Relaxed crystal structures

La2Lu4O9 (C2/m), relaxed in PBE:
{"group": "C2/m", "cell": {"a": 13.273, "b": 3.813, "c": 8.867, "beta": 106.19}, "sites": [["Lu", "4i", 0.144, 0.5, 0.5417], ["Lu", "4i", 0.201, 0.5, 0.1316], ["La", "4i", 0.4846, 0.5, 0.2001], ["O", "4i", 0.1757, 0, 0.3481], ["O", "4i", 0.3194, 0.5, -0.0098], ["O", "4i", 0.3393, 0.5, 0.3237], ["O", "4i", 0.4972, 0, 0.3511], ["O", "2b", 0, 0.5, 0]]}

LaBi3O6 (P31c), relaxed in PBE:
{"group": "P31c", "cell": {"a": 7.779, "c": 6.294}, "sites": [["La", "2b", "1/3", "2/3", 0.32], ["Bi", "6c", 0.8585, 0.2045, 0.3158], ["O", "6c", 0.1186, 0.8536, 0.4135], ["O", "6c", 0.5093, 0.5737, 0.0881]]}

Pb3O2(TeO3) (Cmc21), relaxed in PBE:
{"group": "Cmc2_1", "cell": {"a": 9.474, "b": 12.729, "c": 6.062}, "sites": [["Pb", "4a", 0, 0.0965, 0], ["Pb", "8b", 0.2966, 0.0893, 0.4699], ["Te", "4a", 0, 0.2971, 0.4937], ["O", "8b", 0.1577, -0.0055, 0.2147], ["O", "8b", 0.1525, 0.2371, 0.337], ["O", "4a", 0, 0.4343, 0.3762]]}

Pb3O2(TeO3) (Cmc21), relaxed in PBE:
{"group": "Cmc2_1", "cell": {"a": 10.838, "b": 13.367, "c": 5.952}, "sites": [["Pb", "4a", 0, 0.0896, 0], ["Pb", "8b", 0.2653, 0.0799, 0.4869], ["Te", "4a", 0, 0.3457, 0.4889], ["O", "8b", 0.1324, -0.0037, 0.2469], ["O", "8b", 0.1389, 0.4277, 0.5572], ["O", "4a", 0, 0.3428, 0.178]]}

La3Lu5O12 (Pm), relaxed in PBE:
{"group": "Pm", "cell": {"a": 5.996, "b": 8.411, "c": 5.775, "beta": 90.01}, "sites": [["Lu", "1a", 0.065, 0, 0.975], ["La", "1a", 0.5582, 0, 0.5092], ["La", "1b", 0.9684, 0.5, 0.0117], ["La", "1b", 0.4575, 0.5, 0.4818], ["Lu", "2c", 0.0116, 0.2441, 0.4967], ["Lu", "2c", 0.5133, 0.2459, 0.0017], ["O", "1a", 0.4301, 0, 0.1236], ["O", "1a", 0.9577, 0, 0.341], ["O", "1b", 0.5666, 0.5, 0.8825], ["O", "1b", 0.0598, 0.5, 0.6197], ["O", "2c", 0.3097, 0.1772, 0.7012], ["O", "2c", 0.8302, 0.1742, 0.8196], ["O", "2c", 0.6987, 0.3068, 0.319], ["O", "2c", 0.2127, 0.3205, 0.1994]]}
